Relaxed structures: Fd-3m Si(111) on C2/m NiPS3(001)

9 cells of Si(111) on 2 of NiPS3(001), with [1-10] along [110]; the film is strained by +0.7% and +0.6% in the plane and −0.2% along its normal. The learned potential PET-MAD placed the film on the substrate, for up to three pairs of terminations. DFT then relaxed up to 6 Å on each side of the interface, with the rest of the substrate held and the rest of the film rigid, and the same atoms of each slab alone.

The interface (H9Ni32P32S96Si144), relaxed in r2SCAN+rVV10:
313
Lattice="5.8008 10.0412 0 -5.8008 10.0412 0 0 0 64" pbc="T T F"
S -0.463 2.51 7.426
S -0.392 5.814 7.433
S -3.363 7.531 7.426
S 2.437 7.531 7.426
S -0.392 9.248 7.433
S -3.292 10.835 7.433
S 2.509 10.835 7.433
S -0.463 12.552 7.426
S -3.292 14.268 7.433
S 2.509 14.268 7.433
S -0.392 15.855 7.433
S -0.392 19.289 7.433
P -1.381 7.531 7.876
P -4.281 12.552 7.876
P 1.52 12.552 7.876
P -1.381 17.572 7.876
Ni -1.388 4.181 8.955
Ni 1.512 5.86 8.955
Ni -4.288 9.202 8.955
Ni 1.512 9.202 8.955
Ni -1.388 10.88 8.955
Ni 4.413 10.88 8.955
Ni -1.388 14.223 8.955
Ni 1.512 15.901 8.955
P -1.395 7.531 10.035
P -4.296 12.552 10.035
P 1.505 12.552 10.035
P -1.395 17.572 10.035
S 0.516 4.227 10.477
S -2.385 5.814 10.477
S 0.587 7.531 10.485
S -2.385 9.248 10.477
S 3.416 9.248 10.477
S -5.285 10.835 10.477
S 0.516 10.835 10.477
S -2.313 12.552 10.485
S 3.488 12.552 10.485
S 0.516 14.268 10.477
S -2.385 15.855 10.477
S 0.587 17.572 10.485
S 1.45 2.51 13.755
S -1.379 4.227 13.763
S 1.521 5.814 13.763
S -1.45 7.531 13.755
S 4.35 7.531 13.755
S -4.279 9.248 13.763
S 1.521 9.248 13.763
S -1.379 10.835 13.763
S 4.422 10.835 13.763
S 1.45 12.552 13.755
S -1.379 14.268 13.763
S 1.521 15.855 13.763
P 0.532 7.531 14.206
P -2.368 12.552 14.206
P 3.433 12.552 14.206
P 0.532 17.572 14.206
Ni 0.525 4.181 15.285
Ni -2.376 5.86 15.285
Ni -2.376 9.202 15.285
Ni 3.425 9.202 15.285
Ni -5.276 10.88 15.285
Ni 0.525 10.88 15.285
Ni 0.525 14.223 15.285
Ni -2.376 15.901 15.285
P 0.517 7.531 16.364
P -2.383 12.552 16.364
P 3.418 12.552 16.364
P 0.518 17.572 16.364
S -0.4 2.51 16.815
S 2.429 4.227 16.807
S -0.472 5.814 16.807
S -3.301 7.531 16.815
S 2.5 7.531 16.815
S -0.472 9.248 16.807
S 5.329 9.248 16.807
S -3.372 10.835 16.807
S 2.429 10.835 16.807
S -0.4 12.552 16.815
S 2.429 14.268 16.807
S -0.472 15.855 16.807
S 0.534 4.227 20.093
S -2.367 5.814 20.093
S 0.462 7.531 20.085
S -2.367 9.248 20.093
S 3.434 9.248 20.093
S -5.267 10.835 20.093
S 0.534 10.835 20.093
S -2.438 12.552 20.085
S 3.363 12.552 20.085
S 0.534 14.268 20.093
S -2.367 15.856 20.093
S 0.462 17.572 20.085
P -0.455 2.51 20.535
P -3.356 7.531 20.535
P 2.445 7.531 20.535
P -0.455 12.552 20.535
Ni -0.463 5.86 21.614
Ni -0.463 9.202 21.614
Ni -3.363 10.88 21.614
Ni 2.438 10.88 21.614
Ni -3.363 14.223 21.614
Ni 2.438 14.223 21.614
Ni -0.463 15.901 21.614
Ni -0.463 19.243 21.614
P -0.47 2.51 22.694
P -3.37 7.531 22.694
P 2.43 7.531 22.694
P -0.47 12.552 22.694
S -1.459 4.227 23.137
S 1.441 5.814 23.137
S -1.388 7.531 23.144
S -4.359 9.248 23.137
S 1.441 9.248 23.137
S -1.459 10.835 23.137
S 4.342 10.835 23.137
S -4.288 12.552 23.144
S 1.513 12.552 23.144
S -1.459 14.268 23.137
S 1.441 15.855 23.137
S -1.388 17.572 23.144
S 2.365 4.141 26.474
S -3.344 7.542 26.481
S 2.371 10.936 26.492
S -0.579 2.456 26.561
S -0.42 5.82 26.585
S -0.414 9.257 26.593
S -3.402 10.781 26.587
S -0.593 12.611 26.586
S 2.383 14.332 26.572
S 2.382 7.548 26.666
S 5.311 9.215 26.659
S -0.51 15.89 26.658
P 1.393 2.443 27.026
P -1.387 7.54 27.046
P 1.384 12.633 27.04
P 4.33 7.538 27.328
Ni 1.43 16.033 27.941
Ni -1.485 4.198 28.002
Ni 1.524 5.789 27.967
Ni -4.359 9.079 27.972
Ni 1.54 9.303 27.982
Ni 4.242 10.834 27.962
Ni -1.473 10.895 28.029
Ni -1.588 14.285 27.966
P 1.462 2.58 29.225
P -1.571 7.542 29.244
P 1.465 12.489 29.233
S 0.405 4.287 29.532
S 3.466 12.553 29.541
S 3.247 5.729 29.569
S -2.517 5.771 29.553
S -2.531 9.309 29.555
S 3.3 9.368 29.58
S 0.43 10.763 29.552
S -2.334 12.59 29.565
S 0.628 17.542 29.569
P 4.325 7.528 29.657
S 0.482 0.863 29.883
S 0.397 7.541 29.919
S 0.465 14.164 29.938
Si -1.476 17.516 32.063
Si 0.472 0.821 32.197
Si -3.429 7.445 32.217
Si 0.407 7.452 32.211
Si 0.488 14.115 32.227
Si -3.385 14.161 32.24
Si -1.478 4.121 32.253
Si -1.48 10.792 32.281
Si 2.38 10.786 32.255
Si 0.464 5.207 32.94
Si 2.39 8.547 32.906
Si 4.306 11.932 32.937
Si -1.456 15.297 32.899
Si 0.44 18.629 32.886
Si -1.523 8.569 32.969
Si -3.388 11.945 32.979
Si 0.452 11.887 32.987
Si 2.401 15.274 32.967
Si 0.448 5.241 35.302
Si -1.494 8.573 35.323
Si 2.362 8.558 35.281
Si -3.437 11.921 35.328
Si 0.438 11.937 35.336
Si 4.311 11.919 35.3
Si -1.467 15.279 35.275
Si 2.365 15.271 35.319
Si 0.43 18.643 35.267
Si 0.435 3.006 36.079
Si -1.494 6.339 36.081
Si 2.39 6.337 36.075
Si -3.435 9.688 36.079
Si 0.443 9.691 36.077
Si 4.293 9.687 36.071
Si 2.381 13.04 36.086
Si -1.5 13.051 36.079
Si 0.442 16.409 36.075
Si 0.443 2.998 38.434
Si -1.491 6.345 38.434
Si 2.376 6.345 38.434
Si -3.425 9.692 38.434
Si 0.442 9.692 38.434
Si 4.31 9.692 38.434
Si -1.491 13.039 38.434
Si 2.376 13.039 38.434
Si 0.442 16.386 38.434
Si 0.443 0.766 39.21
Si -1.49 4.113 39.21
Si 2.377 4.113 39.21
Si -3.424 7.46 39.21
Si 0.443 7.46 39.21
Si 4.31 7.46 39.21
Si -1.49 10.807 39.21
Si 2.377 10.807 39.21
Si 0.443 14.154 39.21
Si 0.442 0.766 41.564
Si -1.491 4.113 41.564
Si 2.376 4.113 41.564
Si -3.425 7.46 41.564
Si 0.443 7.461 41.564
Si 4.31 7.46 41.564
Si -1.491 10.807 41.564
Si 2.376 10.807 41.564
Si 0.442 14.155 41.564
Si 0.443 5.228 42.34
Si -1.49 8.575 42.34
Si 2.377 8.575 42.34
Si -3.424 11.922 42.34
Si 0.443 11.922 42.34
Si 4.31 11.922 42.34
Si -1.49 15.27 42.34
Si 2.377 15.27 42.34
Si 0.443 18.617 42.34
Si 0.443 5.229 44.694
Si -1.491 8.576 44.694
Si 2.376 8.576 44.694
Si -3.425 11.923 44.694
Si 0.442 11.923 44.694
Si 4.31 11.923 44.694
Si -1.491 15.27 44.694
Si 2.376 15.27 44.694
Si 0.443 18.617 44.694
Si 0.443 2.997 45.469
Si -1.49 6.344 45.469
Si 2.377 6.344 45.469
Si -3.424 9.691 45.469
Si 0.443 9.691 45.469
Si 4.31 9.691 45.469
Si -1.49 13.038 45.469
Si 2.377 13.038 45.469
Si 0.443 16.385 45.469
Si 0.443 2.998 47.823
Si -1.491 6.345 47.823
Si 2.376 6.345 47.823
Si -3.425 9.692 47.823
Si 0.442 9.692 47.823
Si 4.31 9.692 47.823
Si -1.491 13.039 47.823
Si 2.376 13.039 47.823
Si 0.442 16.386 47.823
Si 0.443 0.766 48.599
Si -1.49 4.113 48.599
Si 2.377 4.113 48.599
Si -3.424 7.46 48.599
Si 0.443 7.46 48.599
Si 4.31 7.46 48.599
Si -1.49 10.807 48.599
Si 2.377 10.807 48.599
Si 0.443 14.154 48.599
Si 0.44 0.771 50.948
Si -1.493 4.118 50.948
Si 2.374 4.118 50.948
Si -3.427 7.465 50.948
Si 0.44 7.465 50.948
Si 4.308 7.465 50.948
Si -1.493 10.812 50.948
Si 2.374 10.812 50.948
Si 0.44 14.159 50.948
Si 0.441 5.233 51.72
Si -1.493 8.58 51.72
Si 2.374 8.58 51.72
Si -3.427 11.927 51.72
Si 0.441 11.927 51.72
Si 4.308 11.927 51.72
Si -1.493 15.274 51.72
Si 2.374 15.274 51.72
Si 0.441 18.622 51.72
Si 0.435 5.241 54.071
Si -1.498 8.588 54.071
Si 2.369 8.588 54.071
Si -3.432 11.935 54.071
Si 0.435 11.935 54.071
Si 4.303 11.935 54.071
Si -1.498 15.282 54.071
Si 2.369 15.282 54.071
Si 0.435 18.629 54.071
Si 0.436 3.009 54.816
Si -1.497 6.356 54.816
Si 2.37 6.356 54.816
Si -3.431 9.703 54.816
Si 0.436 9.703 54.816
Si 4.303 9.703 54.816
Si -1.497 13.05 54.816
Si 2.37 13.05 54.816
Si 0.436 16.397 54.816
H 0.436 3.012 56.311
H -1.498 6.359 56.311
H 2.37 6.359 56.311
H -3.431 9.706 56.311
H 0.436 9.706 56.311
H 4.303 9.706 56.311
H -1.498 13.053 56.311
H 2.37 13.053 56.311
H 0.436 16.4 56.311

The strained slab of Fd-3m Si(111) alone (H9Si144), relaxed in r2SCAN+rVV10:
153
Lattice="5.8008 10.0412 0 -5.8008 10.0412 0 0 0 38.4" pbc="T T F"
Si 0.411 0.786 7.224
Si -1.522 4.133 7.223
Si 2.344 4.132 7.224
Si -3.456 7.479 7.227
Si 0.411 7.479 7.221
Si 4.278 7.48 7.225
Si -1.523 10.826 7.223
Si 2.345 10.826 7.224
Si 0.411 14.174 7.226
Si 0.411 5.245 7.817
Si -1.522 8.592 7.818
Si 2.344 8.591 7.817
Si -3.456 11.939 7.818
Si 0.411 11.938 7.818
Si 4.278 11.939 7.817
Si -1.523 15.286 7.818
Si 2.345 15.285 7.819
Si 0.411 18.633 7.817
Si 0.414 5.231 10.197
Si -1.519 8.578 10.197
Si 2.347 8.578 10.197
Si -3.454 11.924 10.198
Si 0.414 11.925 10.198
Si 4.282 11.925 10.197
Si -1.52 15.273 10.198
Si 2.347 15.272 10.198
Si 0.414 18.62 10.197
Si 0.414 2.998 10.962
Si -1.52 6.345 10.962
Si 2.347 6.345 10.962
Si -3.454 9.691 10.962
Si 0.414 9.692 10.961
Si 4.28 9.691 10.962
Si -1.521 13.039 10.961
Si 2.348 13.038 10.962
Si 0.414 16.387 10.962
Si 0.41 3.003 13.326
Si -1.523 6.35 13.326
Si 2.344 6.35 13.326
Si -3.457 9.697 13.326
Si 0.41 9.697 13.326
Si 4.278 9.697 13.326
Si -1.523 13.044 13.326
Si 2.344 13.044 13.326
Si 0.41 16.391 13.326
Si 0.411 0.77 14.101
Si -1.522 4.117 14.101
Si 2.345 4.117 14.101
Si -3.456 7.465 14.101
Si 0.411 7.465 14.101
Si 4.278 7.465 14.101
Si -1.523 10.812 14.101
Si 2.345 10.812 14.101
Si 0.411 14.159 14.101
Si 0.41 0.771 16.455
Si -1.523 4.118 16.455
Si 2.344 4.118 16.455
Si -3.457 7.465 16.455
Si 0.41 7.465 16.455
Si 4.278 7.465 16.455
Si -1.523 10.812 16.455
Si 2.344 10.812 16.455
Si 0.41 14.159 16.455
Si 0.411 5.233 17.231
Si -1.522 8.58 17.231
Si 2.345 8.58 17.231
Si -3.456 11.927 17.231
Si 0.411 11.927 17.231
Si 4.278 11.927 17.231
Si -1.523 15.274 17.231
Si 2.345 15.274 17.231
Si 0.411 18.622 17.231
Si 0.41 5.234 19.585
Si -1.523 8.581 19.585
Si 2.344 8.581 19.585
Si -3.457 11.928 19.585
Si 0.41 11.928 19.585
Si 4.278 11.928 19.585
Si -1.523 15.275 19.585
Si 2.344 15.275 19.585
Si 0.41 18.622 19.585
Si 0.411 3.002 20.36
Si -1.522 6.349 20.36
Si 2.345 6.349 20.36
Si -3.456 9.696 20.36
Si 0.411 9.696 20.36
Si 4.278 9.696 20.36
Si -1.522 13.043 20.36
Si 2.345 13.043 20.36
Si 0.411 16.39 20.36
Si 0.41 3.003 22.715
Si -1.523 6.35 22.715
Si 2.344 6.35 22.715
Si -3.457 9.697 22.715
Si 0.41 9.697 22.715
Si 4.278 9.697 22.715
Si -1.523 13.044 22.715
Si 2.344 13.044 22.715
Si 0.41 16.391 22.715
Si 0.411 0.77 23.49
Si -1.522 4.117 23.49
Si 2.345 4.117 23.49
Si -3.456 7.465 23.49
Si 0.411 7.465 23.49
Si 4.278 7.465 23.49
Si -1.523 10.812 23.49
Si 2.345 10.812 23.49
Si 0.411 14.159 23.49
Si 0.408 0.775 25.84
Si -1.525 4.123 25.84
Si 2.342 4.123 25.84
Si -3.459 7.47 25.84
Si 0.408 7.47 25.84
Si 4.276 7.47 25.84
Si -1.525 10.817 25.84
Si 2.342 10.817 25.84
Si 0.408 14.164 25.84
Si 0.409 5.238 26.611
Si -1.525 8.585 26.611
Si 2.342 8.585 26.611
Si -3.459 11.932 26.611
Si 0.409 11.932 26.611
Si 4.276 11.932 26.611
Si -1.525 15.279 26.611
Si 2.342 15.279 26.611
Si 0.409 18.626 26.611
Si 0.403 5.245 28.962
Si -1.53 8.592 28.962
Si 2.337 8.592 28.962
Si -3.464 11.94 28.962
Si 0.403 11.94 28.962
Si 4.27 11.94 28.962
Si -1.53 15.287 28.962
Si 2.337 15.287 28.962
Si 0.403 18.634 28.962
Si 0.404 3.014 29.707
Si -1.529 6.361 29.707
Si 2.338 6.361 29.707
Si -3.463 9.708 29.707
Si 0.404 9.708 29.707
Si 4.271 9.708 29.707
Si -1.529 13.055 29.707
Si 2.338 13.055 29.707
Si 0.404 16.402 29.707
H 0.404 3.017 31.202
H -1.53 6.364 31.202
H 2.338 6.364 31.202
H -3.463 9.711 31.202
H 0.404 9.711 31.202
H 4.271 9.711 31.202
H -1.53 13.058 31.202
H 2.338 13.058 31.202
H 0.404 16.405 31.202
